Relaxed structures from a DFT study of an N vacancy in a stack of monoclinic HfO2(001) between TaN(001) electrodes

They can include metastable forms and reference structures, such as a clean host or a free molecule. Learned potentials proposed many of the starting structures, and made any amorphous part.

A periodic cell (Hf60N64O120Ta65), relaxed in r2SCAN:
309
Lattice="11.465 0 0 0.1213 11.555 0 -0.4724 -0.1275 27.6599" pbc="T T T"
Ta 8.751 2.398 0.047
Ta 5.229 8.25 0.05
N 7.288 8.964 0.046
Ta 9.835 9.529 0.03
Ta 2.427 10.248 0.02
Ta 6.717 11.201 0.006
Ta 11.387 0.261 0.095
Ta 1.748 3.222 0.11
Ta 5.917 3.801 0.092
Ta 10.214 4.731 0.109
N 0.994 5.129 0.06
Ta 7.596 6.792 0.072
N 9.247 11.526 0.056
N 8.075 4.465 0.152
Ta 3.178 5.768 0.223
Ta 0.926 7.243 0.171
N 2.988 7.957 0.268
Ta 6.209 1.7 2.004
Ta 10.631 2.769 2.047
Ta 5.791 6.432 2.026
Ta 10.152 7.108 2.06
N 9.538 9.25 2.057
Ta 0.308 9.911 2.111
N 2.553 10.096 2.133
N 7.013 11.104 2.085
N 11.316 0.682 2.192
Ta 2.108 0.779 2.208
N 8.469 2.058 2.152
N 1.438 3.085 2.216
Ta 3.595 3.745 2.207
N 5.98 4.006 2.195
N 10.393 4.987 2.227
N 7.996 6.706 2.174
N 5.036 8.551 2.184
Ta 4.697 10.813 2.185
Ta 9.375 11.452 2.222
N 4.084 1.509 2.308
Ta 8.193 4.31 2.348
Ta 1.131 5.344 2.256
N 3.866 5.85 2.251
Ta 2.85 7.732 2.324
N 0.734 7.771 2.302
Ta 7.271 8.866 2.284
Ta 9.65 9.539 4.211
Ta 6.742 11.151 4.237
N 6.332 1.789 4.262
Ta 8.524 2.273 4.321
N 10.773 2.636 4.33
N 3.914 3.576 4.333
Ta 6.179 3.983 4.322
Ta 10.096 4.627 4.325
N 8.025 5.052 4.338
N 0.641 5.229 4.333
Ta 7.755 7.068 4.315
N 10.01 7.293 4.277
Ta 5.408 8.481 4.307
N 0.384 9.691 4.28
Ta 2.473 10.434 4.314
N 4.609 10.506 4.334
N 8.849 0.121 4.356
Ta 11.173 0.485 4.418
N 1.9 1.148 4.365
Ta 1.731 3.38 4.36
Ta 3.376 5.862 4.388
N 5.616 6.292 4.354
N 3.021 8.15 4.425
Ta 4.175 1.221 4.517
Ta 0.795 7.41 4.473
N 7.495 9.233 4.531
Ta 8.183 4.301 6.322
N 10.309 4.922 6.413
Ta 1.052 5.311 6.443
N 7.989 6.853 6.449
Ta 0.127 10.137 6.448
Ta 9.151 0.067 6.49
Ta 2.17 0.85 6.524
Ta 6.133 1.655 6.544
N 8.357 2.122 6.456
N 1.427 3.156 6.485
Ta 3.608 3.952 6.473
N 5.942 4.022 6.465
N 3.83 6.148 6.543
Ta 10.171 7.041 6.498
Ta 2.679 7.902 6.517
N 0.579 8.093 6.523
N 5.279 8.538 6.533
N 9.609 9.38 6.486
N 2.49 10.156 6.466
Ta 4.752 10.717 6.487
N 7.016 11.201 6.546
N 11.334 0.81 6.586
N 4.024 1.919 6.575
Ta 10.551 2.787 6.63
Ta 5.86 6.305 6.634
Ta 7.494 9.07 6.778
Ta 4.24 0.976 8.538
N 8.147 4.474 8.522
Ta 3.079 5.9 8.533
Ta 0.61 7.296 8.523
Ta -0.073 0.599 8.639
N 6.278 1.803 8.602
Ta 8.631 2.283 8.623
Ta 1.875 3.348 8.593
N 3.888 3.861 8.602
Ta 5.986 4.221 8.626
Ta 10.207 5.035 8.571
Ta 7.767 6.645 8.639
Ta 5.476 8.568 8.639
N 0.117 10.037 8.572
Ta 2.242 10.464 8.588
N 4.655 10.486 8.586
N 9.124 0.235 8.686
N 2.078 1.13 8.715
N 0.968 5.22 8.748
N 9.913 7.243 8.651
N 2.618 8.162 8.694
Ta 9.468 9.477 8.738
N 10.739 2.895 8.817
Ta 7.062 11.081 8.825
N 5.518 6.305 8.914
O 10.127 5.1 10.582
O 4.812 8.247 10.578
O 1.807 10.212 10.618
O 4.281 0.074 10.722
O 7.127 0.321 10.721
O 0.038 1.244 10.661
O 2.391 3.096 10.65
O 6.292 4.152 10.674
O 3.165 6.122 10.675
O 0.507 7.45 10.655
O 9.549 8.919 10.696
O 7.69 6.687 10.831
Hf 2.399 8.16 10.785
Hf 10.556 3.134 11.032
Hf 5.766 6.144 11.08
Hf 10.023 6.995 11.518
Hf 8.36 10.354 11.503
Hf 3.402 1.603 11.55
Hf 7.253 2.328 11.594
Hf 5.043 9.954 11.637
Hf 0.56 11.303 11.929
Hf 2.54 4.676 11.957
O 5.205 2.161 12.146
O 0.559 4.307 12.231
O 9.999 11.246 12.184
O 3.332 9.056 12.36
O 9.212 2.677 12.55
O 4.511 5.009 12.71
O 6.832 9.667 12.68
O 2.238 0.441 12.774
O 5.659 7.221 12.993
O 7.587 0.664 13.135
O 9.761 5.439 13.116
O 3 2.938 13.202
O 9.116 8.22 13.223
O 0.843 9.701 13.192
O 6.946 3.555 13.39
O 2.226 5.994 13.511
O 4.679 10.769 13.537
O 0.002 1.165 13.551
Hf 0.174 5.513 13.94
Hf 9.461 0.877 13.975
Hf 4.993 3.246 13.951
Hf 7.259 7.874 14.013
Hf 2.724 10.079 14.058
Hf 8.621 4.237 14.294
Hf 4.104 6.49 14.309
Hf 10.89 8.708 14.289
Hf 6.42 11.248 14.433
Hf 1.672 1.888 14.475
O 7.689 6.031 14.743
O 9.948 10.573 14.73
O 0.792 3.688 14.849
O 3.268 8.318 14.841
O 5.438 1.493 14.89
O 9.503 2.528 15.314
O 4.978 4.845 15.332
O 0.367 7.136 15.334
O 7.249 9.475 15.32
O 2.615 0.209 15.412
O 7.981 0.457 15.712
O 10.282 5.054 15.662
O 5.748 7.397 15.665
O 1.247 9.671 15.69
O 3.403 2.762 15.753
O 9.786 8.431 16.119
O 7.517 3.878 16.164
O 2.999 6.159 16.16
O 5.324 10.842 16.234
O 0.64 1.562 16.276
Hf 11.191 3.383 16.613
Hf 6.616 5.684 16.587
Hf 2.079 7.969 16.576
Hf 8.994 10.305 16.58
Hf 4.294 1.104 16.665
Hf 8.011 2.108 17.025
Hf 3.451 4.404 17.038
Hf 10.342 6.683 16.988
Hf 5.795 9.025 17.008
Hf 1.274 11.291 17.032
O 8.34 6.352 17.41
O 3.8 8.678 17.441
O 10.715 11.041 17.358
O 6.035 1.728 17.523
O 1.461 4.046 17.478
O 0.766 6.965 17.945
O 7.675 9.29 17.927
O 3.015 0.053 18.024
O 9.902 2.344 18.007
O 5.35 4.67 18.008
O 1.523 9.423 18.246
O 8.323 0.208 18.278
O 10.644 4.797 18.286
O 6.087 7.124 18.317
O 3.775 2.524 18.388
O 9.974 7.659 18.836
O 0.764 0.764 18.935
O 7.656 3.148 18.886
O 3.084 5.455 18.857
O 5.425 10.085 18.856
Hf 10.219 0.468 19.219
Hf 7.978 7.386 19.223
Hf 3.421 9.735 19.203
Hf 5.658 2.814 19.32
Hf 1.072 5.125 19.259
Hf 0.253 8.392 19.584
Hf 7.145 10.795 19.596
Hf 2.471 1.551 19.723
Hf 9.409 3.793 19.668
Hf 4.817 6.09 19.686
O 10.6 10.1 19.844
O 8.473 5.591 20.096
O 3.972 7.934 20.084
O 6.217 1.083 20.225
O 1.572 3.382 20.198
O 1.185 6.768 20.529
O 7.986 9.089 20.486
O 3.52 11.411 20.614
O 10.286 2.112 20.666
O 5.709 4.431 20.677
O 1.957 9.329 20.77
O 8.719 0.07 20.873
O 10.988 4.702 20.914
O 6.525 6.958 21.003
O 4.2 2.414 21.081
O 3.632 5.727 21.5
O 10.671 8.067 21.506
O 6.098 10.507 21.48
O 1.484 1.269 21.553
O 8.262 3.403 21.625
Hf 9.696 9.817 21.734
Hf 2.745 7.577 21.776
Hf 0.423 3.024 21.932
Hf 7.404 5.22 21.898
Hf 5.114 0.774 22.03
Hf 6.432 8.697 22.149
Hf 2.117 10.942 22.133
O 0.032 10.767 22.182
Hf 8.712 1.542 22.271
Hf 10.833 6.244 22.443
Hf 4.229 4.097 22.485
O 4.507 8.132 22.76
O 8.894 5.979 22.98
O 8.289 8.869 22.989
O 6.836 1.301 23.104
O 2.26 3.369 23.064
O 1.477 6.646 23.198
O 3.98 11.159 23.212
O 5.93 5.019 23.288
O 2.272 9.071 23.283
O 10.432 1.978 23.359
O -0.02 4.455 23.401
O 9.175 11.246 23.449
O 4.551 2.194 23.734
O 1.562 0.397 24.054
O 6.124 9.433 24.076
Hf -0.276 11.437 24.109
O 3.597 5.046 24.348
O 10.798 7.094 24.321
Hf 4.081 9.357 24.414
Hf 1.605 4.964 24.54
O -0.268 9.611 24.639
Hf 7.916 10.104 24.631
Hf 2.73 1.838 24.69
Hf 1.07 8.208 24.756
Hf 6.11 1.83 25.225
Hf 5.306 5.792 25.315
O 8.21 2.242 25.546
Hf 10.176 2.745 25.493
O 1.266 3.085 25.531
Hf 9.201 6.698 25.459
O 7.197 6.459 25.564
O 4.539 7.76 25.577
O 6.714 11.368 25.634
O 5.726 3.788 25.718
O 9.806 4.744 25.653
O 2.407 9.537 25.729
O 10.665 0.717 25.81
O 8.883 8.851 25.756
O 1.516 6.489 25.89
N 6.094 1.645 27.464
N 5.006 5.864 27.485
N 9.507 6.901 27.549
N -0.034 9.446 27.508
Ta 3.821 1.205 27.623
N 10.517 2.524 27.576
N 1.58 0.78 27.657
N 3.351 3.435 27.651
N 4.264 10.456 27.654

A periodic cell (Hf60N65O120Ta65), relaxed in r2SCAN:
310
Lattice="11.465 0 0 0.1213 11.555 0 -0.4724 -0.1275 27.6599" pbc="T T T"
N 2.071 0.847 0.018
Ta 5.257 8.211 0.007
Ta 2.492 10.236 0.006
Ta 6.755 11.181 0.026
Ta 11.384 0.198 0.069
Ta 8.774 2.354 0.05
Ta 1.734 3.236 0.113
Ta 5.927 3.78 0.088
Ta 10.215 4.709 0.13
N 0.977 5.176 0.099
Ta 7.591 6.781 0.053
Ta 0.953 7.306 0.149
N 7.326 8.983 0.055
Ta 9.847 9.438 0.069
N 9.273 11.518 0.066
N 8.079 4.44 0.156
Ta 3.18 5.726 0.233
N 3.046 7.924 0.249
Ta 6.187 1.654 1.983
Ta 10.651 2.748 2.049
Ta 5.793 6.412 2.024
N 11.32 0.638 2.141
Ta 10.092 7.269 2.057
Ta 0.346 9.81 2.051
N 2.574 10.06 2.118
N 7.02 11.088 2.124
Ta 2.015 0.711 2.245
N 8.453 2.023 2.179
N 1.435 3.054 2.218
Ta 3.608 3.688 2.197
N 5.978 3.975 2.206
N 10.368 5.036 2.219
N 7.995 6.705 2.167
N 5.083 8.536 2.174
Ta 7.279 8.815 2.224
N 9.486 9.362 2.181
Ta 4.75 10.789 2.188
Ta 9.395 11.499 2.222
N 4.025 1.42 2.283
Ta 8.198 4.241 2.334
Ta 1.137 5.306 2.282
N 3.873 5.814 2.256
N 0.714 7.67 2.305
Ta 2.837 7.689 2.293
N 0.439 9.629 4.221
Ta 11.213 0.41 4.35
N 6.313 1.797 4.269
N 10.801 2.571 4.326
N 3.906 3.53 4.339
Ta 6.186 3.913 4.349
Ta 10.093 4.568 4.294
N 8.022 5.004 4.307
N 0.628 5.176 4.339
Ta 7.755 7.01 4.321
N 10.007 7.291 4.287
N 7.495 9.239 4.268
Ta 9.762 9.573 4.332
Ta 2.479 10.386 4.298
N 4.619 10.479 4.332
Ta 6.723 11.223 4.312
N 8.854 0.064 4.432
N 1.91 1.101 4.399
Ta 8.547 2.215 4.355
Ta 1.714 3.328 4.355
Ta 3.374 5.795 4.39
N 5.604 6.248 4.355
N 3.014 8.084 4.411
Ta 5.356 8.427 4.358
Ta 4.171 1.181 4.498
Ta 0.812 7.337 4.463
Ta 8.172 4.28 6.3
Ta 7.314 8.806 6.339
N 10.326 4.861 6.38
Ta 1.052 5.237 6.446
Ta 0.217 10.061 6.38
N 1.403 3.068 6.483
Ta 3.579 3.867 6.49
N 5.963 4.051 6.514
N 3.807 6.018 6.546
N 8.032 6.668 6.452
Ta 10.176 6.974 6.479
Ta 2.726 7.84 6.523
N 0.609 8.024 6.489
N 5.056 8.528 6.492
N 9.537 9.341 6.469
N 2.496 10.127 6.45
Ta 4.681 10.707 6.49
N 6.956 11.012 6.454
N 11.207 0.714 6.577
Ta 2.202 0.838 6.551
Ta 6.244 1.61 6.589
N 4.112 1.85 6.582
N 8.384 2.123 6.553
Ta 10.527 2.718 6.605
Ta 5.827 6.366 6.643
Ta 9.018 0.027 6.686
N 8.146 4.439 8.509
Ta 10.217 4.949 8.533
Ta 3.032 5.867 8.541
Ta 0.607 7.253 8.504
Ta 4.308 0.928 8.58
Ta 1.883 3.226 8.597
N 3.856 3.83 8.62
Ta 6.024 4.2 8.643
Ta 7.734 6.622 8.63
N 9.912 7.171 8.595
Ta 5.477 8.368 8.57
N 7.441 8.885 8.557
Ta 9.559 9.524 8.587
N 0.124 9.841 8.573
Ta 2.098 10.418 8.558
N 4.846 10.42 8.565
Ta 7.055 11.141 8.624
Ta 11.228 0.517 8.651
N 2.055 1.067 8.713
Ta 8.476 2.049 8.723
N 2.654 8.154 8.735
N 6.279 1.788 8.848
N 10.591 2.778 8.81
N 0.953 5.128 8.764
N 5.474 6.221 8.93
N 9.12 0.078 9.012
O 10.078 5.064 10.569
O 0.425 7.419 10.64
O 5.189 8.263 10.613
O 9.499 8.934 10.631
O 1.715 10.205 10.642
O 4.184 0.068 10.677
O 0.037 1.272 10.671
O 2.37 3.101 10.671
O 6.337 4.207 10.738
O 3.152 6.188 10.701
O 6.906 10.741 10.654
Hf 2.269 8.182 10.803
O 7.721 6.699 10.856
Hf 10.519 3.123 11.018
Hf 5.776 6.22 11.129
Hf 3.401 1.622 11.542
Hf 9.955 6.971 11.456
Hf 5.129 10.028 11.606
Hf 7.185 2.58 11.699
Hf 8.451 10.122 11.794
Hf 2.517 4.703 11.939
Hf 0.548 11.339 11.921
O 5.215 2.162 12.173
O 0.53 4.335 12.227
O 9.987 11.275 12.195
O 3.376 9.051 12.285
O 9.185 2.793 12.618
O 4.483 5.021 12.711
O 2.2 0.485 12.758
O 6.765 9.655 12.928
O 7.549 0.661 13.002
O 9.728 5.52 13.113
O 5.682 7.188 13.059
O 2.981 2.962 13.203
O 9.053 8.392 13.151
O 0.858 9.71 13.175
O 6.908 3.658 13.45
O 2.204 6.019 13.505
O 4.646 10.881 13.467
O -0.044 1.201 13.569
Hf 0.156 5.551 13.923
Hf 9.413 0.932 13.956
Hf 4.918 3.275 14.002
Hf 2.752 10.101 13.996
Hf 7.229 7.901 14.109
Hf 8.641 4.285 14.332
Hf 4.077 6.511 14.31
Hf 10.915 8.755 14.297
Hf 6.399 11.262 14.437
Hf 1.638 1.911 14.462
O 9.896 10.603 14.698
O 0.778 3.722 14.844
O 7.723 6.073 14.796
O 3.273 8.354 14.819
O 5.44 1.526 14.884
O 9.495 2.554 15.332
O 4.972 4.881 15.347
O 0.366 7.165 15.335
O 2.6 0.231 15.384
O 7.25 9.512 15.414
O 7.959 0.502 15.665
O 3.416 2.802 15.735
O 10.276 5.084 15.653
O 5.748 7.428 15.693
O 1.228 9.692 15.664
O 9.771 8.458 16.099
O 7.516 3.909 16.182
O 2.993 6.193 16.158
O 5.284 10.857 16.202
O 0.652 1.6 16.282
Hf 11.193 3.412 16.615
Hf 6.616 5.712 16.615
Hf 2.074 8.006 16.568
Hf 8.979 10.338 16.575
Hf 4.286 1.129 16.656
Hf 8.008 2.135 17.03
Hf 3.448 4.44 17.048
Hf 10.341 6.715 16.989
Hf 5.798 9.06 17.039
Hf 1.275 11.312 17.013
O 10.714 11.074 17.332
O 8.343 6.379 17.424
O 3.798 8.705 17.434
O 6.028 1.745 17.516
O 1.463 4.078 17.472
O 0.769 6.998 17.939
O 3.015 0.079 18.008
O 9.904 2.372 18.007
O 5.349 4.697 18.016
O 7.686 9.321 17.96
O 1.521 9.454 18.23
O 8.32 0.237 18.254
O 10.643 4.827 18.275
O 6.092 7.152 18.329
O 3.771 2.552 18.373
O 9.979 7.682 18.833
O 0.766 0.781 18.925
O 7.653 3.168 18.884
O 3.084 5.482 18.858
O 5.425 10.125 18.854
Hf 10.226 0.492 19.209
Hf 7.984 7.409 19.238
Hf 3.418 9.76 19.198
Hf 5.654 2.833 19.32
Hf 1.068 5.152 19.259
Hf 0.258 8.42 19.582
Hf 7.158 10.817 19.602
Hf 2.471 1.575 19.716
Hf 9.41 3.814 19.669
Hf 4.818 6.113 19.698
O 10.597 10.122 19.826
O 8.476 5.61 20.097
O 3.972 7.959 20.072
O 6.222 1.105 20.218
O 1.574 3.406 20.185
O 1.19 6.791 20.524
O 7.997 9.109 20.497
O 3.524 11.432 20.599
O 10.292 2.131 20.658
O 5.712 4.449 20.676
O 1.957 9.352 20.756
O 8.723 0.093 20.86
O 10.992 4.725 20.9
O 6.532 6.978 21.006
O 4.202 2.433 21.067
O 1.498 1.296 21.545
O 3.64 5.751 21.501
O 10.685 8.095 21.499
O 6.112 10.529 21.477
O 8.272 3.423 21.619
Hf 9.71 9.843 21.736
Hf 2.749 7.602 21.773
Hf 0.43 3.048 21.926
Hf 7.405 5.234 21.901
Hf 5.123 0.795 22.027
O 0.044 10.811 22.15
Hf 2.131 10.965 22.125
Hf 6.454 8.72 22.152
Hf 8.719 1.561 22.268
Hf 10.836 6.269 22.441
Hf 4.227 4.11 22.489
O 4.518 8.16 22.738
O 8.899 5.996 22.971
O 8.314 8.892 22.987
O 6.843 1.325 23.093
O 2.261 3.391 23.057
O 1.491 6.673 23.197
O 4.001 11.166 23.196
O 5.929 5.029 23.288
O 2.28 9.097 23.267
O 10.444 1.999 23.351
O -0.011 4.484 23.382
O 9.183 11.273 23.441
O 4.554 2.207 23.721
O 1.583 0.419 24.042
Hf -0.384 -0.082 24.083
O 6.151 9.431 24.078
O 10.805 7.105 24.313
O 3.596 5.047 24.357
Hf 4.104 9.366 24.397
Hf 1.6 4.988 24.544
O -0.27 9.63 24.563
Hf 7.946 10.109 24.644
Hf 2.738 1.866 24.695
Hf 1.072 8.24 24.746
Hf 6.121 1.82 25.226
Hf 5.317 5.777 25.324
Hf 10.186 2.749 25.509
O 1.255 3.103 25.527
Hf 9.213 6.705 25.459
O 4.555 7.754 25.548
O 8.225 2.224 25.551
O 7.212 6.441 25.558
O 6.724 11.365 25.628
O 5.742 3.777 25.712
O 9.83 4.747 25.665
O 8.91 8.839 25.741
O 2.439 9.538 25.706
O 10.706 0.711 25.807
O 1.49 6.511 25.887
N 0.022 9.408 27.415
N 6.112 1.628 27.465
N 5.013 5.836 27.495
N 9.497 6.89 27.546
Ta 3.832 1.231 27.603
N 10.533 2.521 27.579
N 3.353 3.425 27.631
N 4.279 10.494 27.636
